Relaxed structures from a DFT study of one W atom on free-standing monolayer 1H-MoS2 with one S vacancy in the upper face

They can include metastable forms and reference structures, such as a clean host or a free molecule. Learned potentials proposed many of the starting structures, and made any amorphous part.

A slab (Mo27S53W), relaxed in r2SCAN+rVV10:
81
Lattice="14.2758 8.2421 0 -14.2758 8.2421 0 0 0 17" pbc="T T F"
S 1.569 2.838 6.826
S -11.028 8.184 6.825
S 14.255 8.231 6.767
S 4.751 2.745 6.945
S -1.612 2.783 6.873
S -3.187 5.512 6.946
S -0.016 5.548 6.92
S 11.08 8.225 6.901
S -0.013 10.988 6.947
S 3.178 10.967 6.946
S 9.507 10.983 6.943
S -1.615 13.731 6.903
S 1.608 13.696 6.872
S 4.799 13.697 6.918
S -6.337 5.49 6.956
S 3.175 5.497 6.957
S 6.336 5.488 6.975
S 9.498 5.485 6.96
S -7.922 8.244 6.955
S 4.761 8.228 6.973
S 7.931 8.23 6.967
S -4.765 8.254 6.974
S -1.602 8.265 6.96
S 1.583 8.25 6.958
S -6.354 10.988 6.975
S -3.18 11 6.971
S 6.355 10.964 6.958
Mo -12.688 9.155 8.253
Mo -1.548 0.921 8.39
Mo -0.032 3.682 8.431
Mo 3.176 14.618 8.428
Mo 0.029 14.686 8.387
Mo 3.14 3.642 8.482
Mo -3.176 3.662 8.481
Mo 6.327 3.654 8.525
Mo -7.933 6.402 8.5
Mo -4.762 6.413 8.518
Mo -1.597 6.423 8.501
Mo 1.575 6.411 8.503
Mo 4.749 6.398 8.53
Mo 7.929 6.404 8.527
Mo 11.108 6.418 8.483
Mo -9.545 9.142 8.479
Mo 6.351 9.146 8.527
Mo -6.357 9.157 8.53
Mo -3.179 9.172 8.53
Mo -0.006 9.165 8.514
Mo 3.171 9.153 8.519
Mo 9.537 9.155 8.5
Mo -4.765 11.91 8.529
Mo -1.578 11.93 8.504
Mo 1.584 11.903 8.483
Mo 4.764 11.889 8.5
Mo 7.933 11.898 8.511
S 1.464 2.626 9.971
S -1.554 2.693 9.999
S 4.713 2.72 10.05
S -0.015 5.478 10.034
S -11.255 8.198 9.968
S 11.207 8.251 10.02
S 4.739 13.733 10.031
S -1.527 13.836 10.022
S 1.562 13.794 9.999
S -4.742 2.742 10.055
S -6.352 5.491 10.067
S -3.169 5.481 10.058
S 3.14 5.459 10.061
S 6.336 5.484 10.086
S 9.536 5.509 10.069
S -7.974 8.233 10.06
S -4.766 8.243 10.082
S -1.589 8.246 10.073
S 1.578 8.238 10.069
S 4.754 8.235 10.082
S 7.957 8.241 10.076
S -6.359 10.989 10.086
S -3.16 11.017 10.078
S 0.004 11.01 10.059
S 3.164 10.999 10.059
S 6.346 10.986 10.071
W -13.977 8.398 10.233

A slab (Mo27S53W), relaxed in r2SCAN+rVV10:
81
Lattice="14.2758 8.2421 0 -14.2758 8.2421 0 0 0 17" pbc="T T F"
S 0.001 0.017 6.782
S 1.604 2.851 6.844
S -11.042 8.199 6.844
S 11.034 8.195 6.842
S -4.757 2.767 6.947
S -1.594 2.841 6.856
S 4.763 2.764 6.94
S -9.497 5.486 6.949
S 0 5.557 6.944
S -4.787 13.719 6.938
S -1.581 13.745 6.925
S 1.575 13.749 6.927
S -6.336 5.508 6.973
S -3.182 5.516 6.971
S 3.183 5.536 6.955
S 6.334 5.507 6.962
S -7.92 8.248 6.96
S -4.757 8.255 6.985
S -1.59 8.27 6.981
S 1.587 8.278 6.977
S 4.754 8.267 6.978
S 7.912 8.251 6.954
S -6.349 10.989 6.967
S -3.169 11.002 6.974
S -0.001 11.007 6.971
S 3.167 11.011 6.975
S 6.349 10.999 6.972
Mo -1.601 0.939 8.303
Mo 1.611 0.963 8.296
Mo 0.009 3.682 8.445
Mo -0.006 14.753 8.449
Mo -6.336 3.672 8.523
Mo -3.157 3.663 8.498
Mo 3.168 3.684 8.482
Mo 6.338 3.671 8.514
Mo -7.933 6.419 8.52
Mo -4.757 6.421 8.539
Mo -1.587 6.427 8.524
Mo 1.59 6.435 8.517
Mo 4.757 6.429 8.527
Mo 7.928 6.417 8.509
Mo -9.539 9.16 8.481
Mo -6.354 9.166 8.532
Mo -3.173 9.179 8.54
Mo -0.001 9.183 8.537
Mo 3.17 9.185 8.537
Mo 6.35 9.171 8.529
Mo 9.529 9.158 8.477
Mo -4.765 11.913 8.519
Mo -1.579 11.94 8.516
Mo 1.573 11.943 8.518
Mo 4.761 11.919 8.525
Mo -3.178 14.646 8.461
Mo 3.165 14.654 8.469
S -1.49 2.655 10.03
S 1.531 2.663 10.004
S 4.735 2.747 10.046
S 0.006 5.484 10.048
S -11.216 8.249 9.987
S 11.198 8.237 9.971
S -1.554 13.838 10.035
S 1.541 13.841 10.038
S -4.736 2.735 10.053
S -9.539 5.519 10.062
S -6.349 5.502 10.085
S -3.16 5.481 10.077
S 3.166 5.492 10.068
S 6.346 5.503 10.074
S 9.528 5.513 10.054
S -7.969 8.256 10.069
S -4.764 8.257 10.093
S -1.586 8.255 10.091
S 1.586 8.259 10.089
S 4.762 8.26 10.088
S 7.962 8.251 10.063
S -6.355 11.003 10.08
S -3.166 11.028 10.083
S -0.003 11.031 10.084
S 3.161 11.03 10.085
S 6.352 11.003 10.083
W -0.029 0.525 10.218

A slab (Mo27S53W), relaxed in r2SCAN+rVV10:
81
Lattice="14.2758 8.2421 0 -14.2758 8.2421 0 0 0 17" pbc="T T F"
S 13.937 8.047 6.632
S 1.598 3.083 6.884
S -10.807 8.085 6.884
S 11.001 8.24 7.04
S -1.64 13.65 7.04
S -1.611 2.752 7.097
S 4.793 2.767 7.146
S 9.474 5.47 7.123
S 1.577 13.713 7.097
S -4.767 2.753 7.164
S -6.321 5.483 7.184
S -3.17 5.494 7.181
S 6.338 5.51 7.165
S -0.021 5.555 7.161
S 3.198 5.563 7.169
S -7.859 8.23 7.169
S -4.736 8.226 7.192
S 7.902 8.247 7.163
S -1.585 8.254 7.189
S 1.588 8.269 7.184
S 4.756 8.271 7.192
S -6.335 10.977 7.165
S -3.183 10.962 7.163
S 0.001 10.98 7.164
S 3.173 10.992 7.181
S 6.355 10.986 7.189
S 4.8 13.689 7.161
W 1.507 0.871 7.427
Mo 12.675 9.057 8.513
Mo -0.094 14.691 8.513
Mo 11.1 6.409 8.615
Mo -3.157 3.636 8.705
Mo -6.332 3.657 8.742
Mo 0.014 3.67 8.653
Mo 3.191 3.693 8.675
Mo 6.355 3.669 8.711
Mo -11.091 6.42 8.653
Mo -7.912 6.398 8.727
Mo -1.59 6.42 8.738
Mo 1.585 6.434 8.727
Mo 4.768 6.437 8.737
Mo 7.931 6.413 8.712
Mo 9.516 9.148 8.693
Mo -9.482 9.16 8.676
Mo -6.318 9.153 8.737
Mo -3.166 9.16 8.747
Mo 0.001 9.173 8.742
Mo 6.349 9.163 8.747
Mo -4.757 11.905 8.712
Mo -1.596 11.91 8.693
Mo 1.57 11.933 8.705
Mo 4.764 11.899 8.738
Mo -4.744 6.396 8.75
Mo 3.167 9.178 8.75
Mo 1.252 0.724 9.61
S -1.508 2.594 10.158
S 4.748 2.742 10.226
S 9.552 5.516 10.235
S 11.196 8.218 10.171
S -1.561 13.83 10.171
S 1.492 13.882 10.158
S -6.339 5.487 10.301
S -3.15 5.452 10.293
S -0.008 5.471 10.254
S 3.182 5.499 10.265
S 6.358 5.496 10.279
S -7.923 8.249 10.265
S -4.745 8.236 10.306
S -1.58 8.248 10.304
S 7.958 8.234 10.28
S 1.582 8.251 10.301
S 4.759 8.258 10.306
S -6.338 11.001 10.279
S -3.166 11.017 10.28
S -0.007 11.03 10.275
S 3.146 11.031 10.292
S 6.353 10.993 10.304
S 9.549 10.964 10.276
S 4.734 13.742 10.254
S 1.578 2.901 10.368
S -10.975 8.159 10.367

A slab (Mo27S53W), relaxed in r2SCAN+rVV10:
81
Lattice="14.2758 8.2421 0 -14.2758 8.2421 0 0 0 17" pbc="T T F"
W 12.375 7.146 6.5
S 10.85 8.69 6.893
S -1.324 13.294 6.886
S -0.007 16.478 7.123
S 1.614 2.764 7.241
S -1.62 2.875 7.2
S -11.076 8.258 7.241
S 1.68 13.644 7.199
S 4.774 2.757 7.322
S -4.835 2.869 7.346
S -9.484 5.482 7.337
S 0.005 5.53 7.337
S 3.184 5.499 7.346
S 6.351 5.502 7.334
S 9.595 5.54 7.33
S -7.923 8.251 7.346
S 7.861 8.264 7.317
S -3.189 10.92 7.317
S 0.066 10.863 7.345
S -6.336 10.992 7.334
S -6.356 5.527 7.382
S -3.191 5.542 7.361
S -4.765 8.237 7.376
S -1.578 8.224 7.376
S 1.608 8.217 7.381
S 4.751 8.24 7.376
S 3.205 10.95 7.36
S 6.333 11.006 7.377
Mo -1.652 0.992 8.607
Mo 0.037 14.56 8.607
Mo 1.535 0.887 8.702
Mo -0.006 3.639 8.813
Mo 9.476 9.215 8.819
Mo -1.558 11.844 8.817
Mo 3.149 14.66 8.813
Mo 3.167 3.643 8.864
Mo -6.374 3.704 8.94
Mo -3.17 3.689 8.874
Mo 6.356 3.67 8.888
Mo -7.946 6.435 8.919
Mo -4.768 6.423 8.943
Mo -1.587 6.401 8.923
Mo 1.599 6.386 8.919
Mo 4.768 6.397 8.913
Mo 7.954 6.433 8.863
Mo 11.236 6.487 8.854
Mo -3.169 9.147 8.922
Mo 0.02 9.113 8.939
Mo 3.178 9.144 8.943
Mo -9.538 9.164 8.864
Mo -6.352 9.174 8.913
Mo 6.336 9.167 8.923
Mo -4.728 11.914 8.863
Mo 1.61 11.895 8.873
Mo 4.75 11.909 8.923
S -1.542 2.645 10.347
S 1.522 2.625 10.344
S -11.242 8.248 10.344
S 11.19 8.31 10.28
S -1.483 13.78 10.279
S 1.52 13.826 10.347
S 4.747 2.741 10.43
S -4.75 2.75 10.442
S 0.005 5.423 10.439
S -9.577 5.536 10.439
S 6.388 5.501 10.442
S 9.573 5.527 10.404
S 7.971 8.249 10.43
S -6.318 11.024 10.442
S -3.146 11.022 10.429
S 0.006 10.997 10.441
S 3.18 5.444 10.46
S -6.371 5.527 10.5
S -3.167 5.474 10.479
S -1.587 8.225 10.492
S 1.6 8.204 10.5
S 4.771 8.222 10.488
S -7.972 8.275 10.46
S -4.77 8.265 10.488
S 3.157 11.005 10.479
S 6.328 10.998 10.493

A slab (Mo27S53W, net moment 2 μB), relaxed in r2SCAN+rVV10:
81
Lattice="14.2758 8.2421 0 -14.2758 8.2421 0 0 0 17" pbc="T T F"
W -0.002 1.88 6.396
S -1.822 2.839 7.18
S 1.819 2.835 7.181
S -11.02 8.219 7.349
S 11.016 8.217 7.347
S 1.64 13.654 7.35
S -0.003 16.363 7.348
S -3.226 5.548 7.44
S -0.001 5.533 7.405
S 3.224 5.546 7.44
S -9.438 10.995 7.448
S -0.001 10.963 7.444
S 9.436 10.995 7.447
S -1.642 13.654 7.35
S -6.36 5.501 7.483
S 6.358 5.501 7.483
S -7.909 8.241 7.474
S 7.907 8.241 7.474
S -4.775 8.252 7.49
S -1.6 8.255 7.457
S 1.598 8.255 7.456
S 4.773 8.251 7.489
S -6.336 10.984 7.487
S -3.192 10.965 7.462
S 3.19 10.964 7.462
S 6.334 10.983 7.487
S -4.789 13.715 7.451
S 4.787 13.715 7.45
Mo 1.62 0.949 8.771
Mo -1.625 0.954 8.768
Mo 0.001 14.571 8.802
Mo -0.001 3.627 8.87
Mo -3.165 14.655 8.941
Mo 3.163 14.656 8.941
Mo -3.224 3.681 8.957
Mo 3.222 3.68 8.957
Mo -7.941 6.414 9.032
Mo -4.776 6.419 9.037
Mo -1.598 6.409 8.986
Mo 1.596 6.408 8.986
Mo 4.773 6.418 9.037
Mo 7.939 6.414 9.032
Mo -0.001 9.149 9.011
Mo -9.523 9.156 8.991
Mo -3.176 9.155 9.035
Mo 3.174 9.155 9.035
Mo 9.521 9.156 8.99
Mo -7.913 11.91 9.038
Mo -4.751 11.903 9.03
Mo -1.592 11.896 8.984
Mo 1.591 11.896 8.984
Mo 4.749 11.902 9.03
Mo 7.911 11.91 9.037
Mo -6.35 9.162 9.051
Mo 6.348 9.161 9.051
S -1.544 2.687 10.396
S 1.542 2.685 10.396
S -0.001 5.429 10.481
S -11.234 8.255 10.471
S 11.232 8.256 10.469
S -0.001 10.999 10.55
S -1.532 13.806 10.479
S 1.531 13.805 10.479
S -4.741 2.741 10.558
S 4.739 2.742 10.559
S -6.36 5.5 10.599
S -3.162 5.476 10.554
S 3.16 5.475 10.555
S 6.358 5.5 10.599
S -7.97 8.248 10.587
S -4.76 8.243 10.603
S -1.58 8.218 10.57
S 1.578 8.218 10.57
S 4.758 8.243 10.603
S 7.968 8.248 10.586
S -6.334 10.999 10.604
S -3.152 11.001 10.581
S 3.15 11.001 10.581
S 6.332 10.999 10.603
S -4.71 13.76 10.555
S 4.709 13.76 10.555

A slab (Mo27S53W, net moment 2 μB), relaxed in r2SCAN+rVV10:
81
Lattice="14.2758 8.2421 0 -14.2758 8.2421 0 0 0 17" pbc="T T F"
S -0.016 0.124 6.817
S -1.619 2.963 6.776
S 1.592 2.97 6.769
S 9.234 5.334 6.939
S -0.016 5.675 6.9
S -1.88 13.643 6.903
S 1.838 13.663 6.93
S -6.28 5.441 7.029
S 6.243 5.446 7.024
S -3.196 5.564 6.965
S 3.165 5.573 6.962
S -11.137 8.143 7.022
S 11.125 8.137 7.019
S -7.984 8.184 7.039
S -4.823 8.237 7.02
S 4.789 8.248 7.021
S 7.955 8.187 7.04
S -1.626 8.332 6.974
S 1.592 8.337 6.975
S -9.572 10.929 7
S -6.475 10.897 7.029
S 6.439 10.903 7.034
S 9.546 10.924 7.006
S -3.288 10.966 7.019
S 3.247 10.98 7.027
S -0.014 11.079 6.998
S 4.994 13.584 6.952
Mo -1.485 1.274 8.363
Mo 1.475 1.281 8.354
Mo -0.013 3.825 8.41
Mo -3.145 3.714 8.499
Mo 3.119 3.72 8.494
Mo -1.599 6.49 8.505
Mo 1.566 6.493 8.504
Mo -0.018 9.226 8.531
Mo -1.675 11.888 8.548
W -1.243 15.228 8.479
Mo 1.213 15.272 8.503
Mo 6.238 3.607 8.585
Mo -7.857 6.336 8.596
Mo 7.82 6.335 8.592
Mo -4.743 6.413 8.57
Mo 4.71 6.42 8.569
Mo -9.596 9.105 8.562
Mo -6.424 9.098 8.599
Mo 6.393 9.102 8.601
Mo 9.576 9.096 8.563
Mo -3.235 9.159 8.562
Mo 3.199 9.166 8.564
Mo -4.929 11.826 8.589
Mo 4.892 11.832 8.596
Mo 8.007 11.845 8.589
Mo 1.631 11.898 8.561
Mo -3.57 14.37 8.554
Mo 3.52 14.384 8.567
S -1.5 2.876 10.048
S 1.479 2.877 10.041
S -0.015 5.586 10.039
S -11.429 8.194 9.985
S 11.417 8.176 9.975
S -4.649 2.694 10.106
S 4.622 2.703 10.103
S -6.257 5.444 10.148
S 6.222 5.448 10.146
S -3.132 5.52 10.086
S 3.102 5.524 10.084
S -8.023 8.189 10.144
S -4.79 8.226 10.141
S 4.757 8.232 10.141
S 7.994 8.186 10.142
S -1.597 8.289 10.088
S 1.562 8.292 10.088
S -3.252 10.962 10.114
S -0.02 11.041 10.09
S 3.215 10.968 10.12
S -1.783 13.656 10.141
S -6.48 10.907 10.161
S 6.447 10.908 10.165
S -4.999 13.595 10.227
S 4.961 13.599 10.231
S 1.746 13.665 10.155

A slab (Mo27S53W, net moment 4 μB), relaxed in r2SCAN+rVV10:
81
Lattice="14.2758 8.2421 0 -14.2758 8.2421 0 0 0 17" pbc="T T F"
S -0.026 0.091 5.836
S -1.678 13.68 5.917
S 1.612 13.727 5.878
S -1.636 2.774 6.019
S -11.124 8.309 6.038
S 11.058 8.276 6.018
S 4.776 13.707 6.031
S 1.584 2.76 6.053
S -6.362 5.511 6.117
S -3.204 5.524 6.114
S -0.022 5.528 6.099
S 3.165 5.494 6.142
S 9.491 5.505 6.128
S 4.737 8.24 6.142
S 7.904 8.237 6.13
S -7.981 8.283 6.149
S -1.616 8.27 6.125
S 1.567 8.252 6.118
S -3.201 10.995 6.127
S 0.006 11.008 6.088
S 3.141 11 6.094
S 6.33 10.977 6.11
S 9.485 11.002 6.1
S 6.326 5.489 6.17
S -4.798 8.269 6.155
S -9.527 10.972 6.173
S -6.374 11.004 6.172
W -0.021 14.706 7.241
Mo 1.476 0.868 7.53
Mo -11.159 6.442 7.508
Mo 12.706 9.145 7.495
Mo -0.031 3.646 7.6
Mo -3.189 3.665 7.641
Mo -7.973 6.42 7.649
Mo 11.157 6.461 7.591
Mo 4.725 11.908 7.637
Mo -1.567 11.954 7.619
Mo 1.568 12.017 7.611
Mo 3.133 3.643 7.684
Mo 6.32 3.664 7.736
Mo -4.785 6.421 7.688
Mo -1.609 6.425 7.669
Mo 1.562 6.416 7.675
Mo 4.735 6.415 7.712
Mo 7.931 6.422 7.704
Mo -9.596 9.127 7.71
Mo -6.383 9.172 7.721
Mo -3.189 9.183 7.696
Mo -0.012 9.186 7.664
Mo 3.138 9.183 7.672
Mo 6.329 9.165 7.688
Mo 9.518 9.17 7.65
Mo -4.758 11.927 7.699
Mo 7.907 11.912 7.665
S -1.567 2.664 9.13
S 1.487 2.653 9.148
S 11.21 8.261 9.139
S 4.65 13.764 9.139
S -1.326 13.909 9.085
S -4.764 2.754 9.21
S -6.394 5.501 9.224
S -3.184 5.484 9.222
S -0.03 5.462 9.2
S 3.127 5.482 9.247
S 9.597 5.549 9.214
S -7.996 8.218 9.249
S -1.59 8.264 9.234
S 1.558 8.263 9.229
S 4.724 8.273 9.247
S 7.944 8.265 9.238
S -3.13 11.046 9.226
S 6.307 11.013 9.22
S 0.023 11.076 9.185
S 3.108 11.07 9.192
S 4.695 2.721 9.263
S 6.335 5.515 9.272
S -11.473 8.109 9.269
S -4.775 8.25 9.256
S -6.345 11.008 9.277
Mo 1.329 14.442 9.432
S 1.545 13.21 11.164

A slab (Mo27S53W, net moment 2 μB), relaxed in r2SCAN+rVV10:
81
Lattice="14.2758 8.2421 0 -14.2758 8.2421 0 0 0 17" pbc="T T F"
S -2.207 13.558 6.674
S 2.204 13.559 6.679
S -0.001 11.205 6.98
S -1.6 2.717 7.094
S 1.599 2.716 7.096
S -0.001 5.484 7.12
S -11.052 8.276 7.097
S -1.598 8.27 7.106
S 1.596 8.27 7.107
S 11.049 8.277 7.093
S -3.348 10.908 7.081
S 3.347 10.909 7.081
S 0 16.26 7.149
S -4.752 2.759 7.179
S 4.75 2.758 7.181
S -9.347 5.498 7.175
S -6.301 5.491 7.203
S -3.168 5.497 7.157
S 3.166 5.496 7.158
S 6.298 5.491 7.202
S 9.345 5.497 7.172
S -7.912 8.247 7.195
S -4.789 8.221 7.187
S 4.787 8.221 7.187
S 7.908 8.247 7.193
S -6.419 10.974 7.185
S 6.417 10.975 7.185
W -0.001 13.781 7.217
Mo -1.792 11.966 8.506
Mo 1.79 11.965 8.507
Mo -11.035 6.429 8.627
Mo 11.033 6.43 8.623
Mo -12.679 9.089 8.617
Mo 12.677 9.089 8.614
Mo -0.001 9.255 8.597
Mo -0.001 3.607 8.651
Mo -3.141 3.654 8.704
Mo 3.139 3.654 8.706
Mo -4.727 6.403 8.749
Mo -1.57 6.428 8.676
Mo 1.568 6.428 8.676
Mo 4.726 6.403 8.749
Mo -9.522 9.165 8.727
Mo -3.184 9.164 8.694
Mo 3.182 9.164 8.694
Mo 9.52 9.165 8.723
Mo -4.829 11.888 8.712
Mo 4.827 11.888 8.714
Mo -6.308 3.663 8.76
Mo 6.306 3.663 8.76
Mo -7.868 6.421 8.764
Mo 7.867 6.421 8.761
Mo -6.357 9.162 8.759
Mo 6.355 9.161 8.757
Mo -0.001 14.978 9.192
S -0.002 11.179 10.016
S -1.531 2.641 10.209
S 1.529 2.642 10.211
S -0.001 5.467 10.212
S 9.499 5.513 10.248
S -11.165 8.212 10.222
S 11.162 8.212 10.219
S -1.524 8.31 10.198
S 1.522 8.31 10.198
S -3.18 11.016 10.229
S 3.177 11.015 10.23
S -1.707 13.745 10.245
S 1.704 13.744 10.246
S -4.705 2.747 10.291
S 4.704 2.748 10.293
S -9.501 5.512 10.251
S -6.297 5.495 10.326
S -3.105 5.492 10.27
S 3.104 5.493 10.271
S 6.296 5.496 10.325
S -7.945 8.257 10.316
S -4.73 8.251 10.291
S 4.728 8.251 10.291
S 7.944 8.257 10.314
S -6.372 10.995 10.314
S 6.371 10.994 10.313

A slab (Mo27S53W, net moment 2 μB), relaxed in r2SCAN+rVV10:
81
Lattice="14.2758 8.2421 0 -14.2758 8.2421 0 0 0 17" pbc="T T F"
S -1.595 3.127 6.712
S 1.912 13.537 6.713
S -9.39 5.449 6.943
S 0.027 5.625 6.943
S -3.211 5.655 6.939
S 3.294 10.873 6.939
S -0.001 16.48 6.914
S 1.581 2.722 6.97
S -4.773 2.765 6.971
S -6.32 5.516 6.979
S 3.169 5.464 7.014
S -11.126 8.246 6.971
S 1.619 8.25 6.979
S 4.804 8.173 7.012
S 7.946 8.209 7.041
S 11.077 8.221 7.039
S -7.958 8.251 7.014
S -4.793 8.312 7.012
S -1.604 8.312 6.984
S 6.398 10.936 6.983
S -9.55 10.968 7.041
S -3.191 11.016 7.041
S 0.011 10.965 6.971
S -4.913 13.645 6.992
S -1.615 13.722 7.039
S 6.303 5.451 7.055
S -6.401 10.971 7.055
Mo -1.688 1.494 8.335
Mo 0.451 14.272 8.338
Mo -6.326 3.676 8.534
Mo -3.206 3.829 8.467
Mo -0.022 3.778 8.451
Mo -7.896 6.4 8.542
Mo 1.596 6.442 8.542
Mo -4.771 6.479 8.545
Mo -1.592 6.484 8.517
Mo -12.775 9.106 8.499
Mo 3.228 9.11 8.545
Mo 0.023 9.164 8.534
Mo 1.716 11.79 8.468
Mo 4.821 11.86 8.517
Mo 3.263 14.572 8.452
Mo 3.119 3.632 8.572
Mo 4.732 6.37 8.594
Mo 7.873 6.367 8.625
Mo -9.569 9.123 8.572
Mo 6.367 9.124 8.575
Mo -6.391 9.152 8.594
Mo -3.189 9.191 8.575
Mo 9.513 9.192 8.567
Mo -7.984 11.872 8.617
Mo -4.823 11.873 8.625
Mo -1.557 11.882 8.568
W -1.403 15.672 8.647
Mo -3.509 14.456 8.651
S 1.45 2.675 10.051
S -4.728 2.815 10.077
S -1.603 2.977 10.073
S -6.324 5.503 10.102
S 3.117 5.465 10.131
S -3.181 5.59 10.082
S -0.002 5.552 10.065
S -11.231 8.156 10.052
S -7.982 8.206 10.131
S 4.775 8.211 10.136
S -4.775 8.269 10.136
S -1.572 8.274 10.101
S 1.606 8.252 10.103
S 7.956 8.255 10.144
S 11.204 8.335 10.133
S -9.597 10.941 10.147
S 3.252 10.931 10.082
S -3.146 11.001 10.144
S 0.076 10.978 10.078
S 6.382 10.982 10.101
S 1.779 13.604 10.074
S 4.81 13.703 10.066
S -1.453 13.775 10.134
S 6.273 5.462 10.177
S -6.407 10.941 10.177
S -4.927 13.637 10.287

A slab (Mo27S53W), relaxed in r2SCAN+rVV10:
81
Lattice="14.2758 8.2421 0 -14.2758 8.2421 0 0 0 17" pbc="T T F"
S 0.755 0.436 6.188
W 13.439 7.76 7.324
S 1.577 2.889 7.513
S -10.986 8.164 7.513
S 11.064 8.204 7.519
S -1.639 13.722 7.519
S -1.655 2.811 7.621
S 4.77 2.755 7.62
S -0.025 5.562 7.637
S 1.606 13.646 7.621
S 4.804 13.682 7.637
S -4.776 2.773 7.691
S -6.336 5.486 7.69
S -3.195 5.512 7.693
S 3.172 5.525 7.65
S 6.336 5.498 7.676
S 9.485 5.477 7.658
S -7.906 8.227 7.65
S -4.766 8.238 7.695
S 4.751 8.238 7.695
S 7.911 8.246 7.681
S -1.6 8.251 7.692
S 1.583 8.255 7.69
S -6.347 10.981 7.676
S -3.18 10.971 7.68
S 0.014 10.962 7.691
S 3.175 10.962 7.693
S 6.345 10.973 7.693
Mo 1.512 0.873 8.768
Mo 3.15 3.649 9.149
Mo -0.032 3.688 9.13
Mo -9.541 9.146 9.148
Mo 3.178 14.613 9.129
Mo -1.686 0.998 9.156
Mo -3.185 3.682 9.25
Mo 6.33 3.655 9.216
Mo -7.936 6.402 9.218
Mo -1.599 6.422 9.239
Mo 1.576 6.411 9.218
Mo 4.748 6.399 9.236
Mo 7.93 6.409 9.229
Mo 11.091 6.404 9.178
Mo -6.36 9.155 9.236
Mo 9.517 9.166 9.215
Mo -4.761 11.906 9.229
Mo -1.58 11.902 9.215
Mo 1.596 11.885 9.249
Mo 4.761 11.889 9.239
Mo 0.021 14.526 9.156
Mo -4.769 6.415 9.257
Mo 3.171 9.147 9.257
Mo 6.339 9.148 9.251
Mo -3.184 9.159 9.25
Mo -0.009 9.153 9.251
Mo 7.922 11.901 9.251
S 1.5 2.546 10.54
S -11.321 8.269 10.54
S 4.699 2.713 10.729
S 11.14 8.237 10.744
S -1.573 13.772 10.744
S -1.516 2.756 10.784
S 3.143 5.436 10.76
S -9.546 5.515 10.752
S -6.367 5.498 10.802
S -3.175 5.503 10.812
S 0.003 5.461 10.752
S 6.337 5.478 10.785
S 9.532 5.503 10.77
S -7.997 8.246 10.76
S -1.597 8.241 10.809
S 1.577 8.222 10.802
S 4.755 8.219 10.809
S 7.95 8.245 10.789
S -4.781 8.251 10.809
S -6.363 10.992 10.785
S -3.161 11.005 10.789
S -0.015 10.999 10.797
S 3.178 10.984 10.812
S 6.338 10.982 10.809
S 9.518 10.972 10.797
S 1.628 13.794 10.784

A slab (Mo27S53W), relaxed in r2SCAN+rVV10:
81
Lattice="14.2758 8.2421 0 -14.2758 8.2421 0 0 0 17" pbc="T T F"
S -0.002 16.473 6.726
S -11.056 8.216 6.833
S 11.054 8.217 6.833
S -1.641 13.689 6.816
S 1.641 13.686 6.813
S -1.587 2.752 6.857
S 1.583 2.751 6.859
S -6.324 5.474 6.929
S -3.167 5.475 6.934
S -0.002 5.494 6.921
S 3.164 5.471 6.937
S 6.322 5.472 6.931
S -7.913 8.224 6.919
S -4.748 8.222 6.945
S -1.587 8.228 6.944
S 1.583 8.226 6.944
S 4.746 8.218 6.944
S 7.911 8.222 6.918
S -9.519 10.975 6.916
S -6.351 10.962 6.931
S -3.169 10.964 6.931
S -0.003 10.967 6.92
S 3.169 10.96 6.927
S 6.349 10.96 6.928
S 9.516 10.976 6.913
S -4.802 13.699 6.892
S 4.802 13.698 6.889
Mo -12.71 9.092 8.335
Mo 12.705 9.096 8.335
W 0.002 14.668 8.26
Mo -0.003 3.628 8.436
Mo -11.084 6.4 8.397
Mo 11.083 6.404 8.4
Mo -3.159 3.621 8.465
Mo 3.155 3.618 8.469
Mo -7.922 6.388 8.47
Mo -4.748 6.385 8.497
Mo -1.583 6.388 8.492
Mo 1.58 6.387 8.493
Mo 4.746 6.383 8.498
Mo 7.92 6.388 8.472
Mo -9.524 9.135 8.452
Mo -6.344 9.136 8.492
Mo -3.168 9.147 8.501
Mo -0.001 9.148 8.496
Mo 3.166 9.144 8.499
Mo 6.341 9.135 8.49
Mo 9.521 9.136 8.451
Mo -7.939 11.881 8.485
Mo -4.761 11.889 8.476
Mo -1.578 11.913 8.46
Mo 1.578 11.909 8.456
Mo 4.76 11.887 8.472
Mo 7.937 11.882 8.482
S 1.543 13.856 9.944
S -1.53 2.617 9.977
S 1.521 2.613 9.979
S -3.159 5.444 10.042
S -0.002 5.44 10.029
S 3.155 5.442 10.044
S -6.345 5.471 10.041
S 6.343 5.471 10.043
S -11.186 8.209 9.963
S -7.951 8.219 10.029
S 7.949 8.221 10.029
S 11.182 8.215 9.963
S -9.536 10.951 10.026
S -6.345 10.974 10.041
S -3.157 11.006 10.036
S 0.001 11.007 10.028
S 3.157 11.004 10.033
S 6.343 10.973 10.038
S 9.533 10.953 10.024
S -4.742 13.736 10.005
S 4.741 13.733 10.001
S -1.54 13.867 9.951
S -4.756 8.222 10.053
S -1.583 8.224 10.055
S 1.581 8.223 10.054
S 4.754 8.222 10.052
Mo 0.003 16.257 10.274
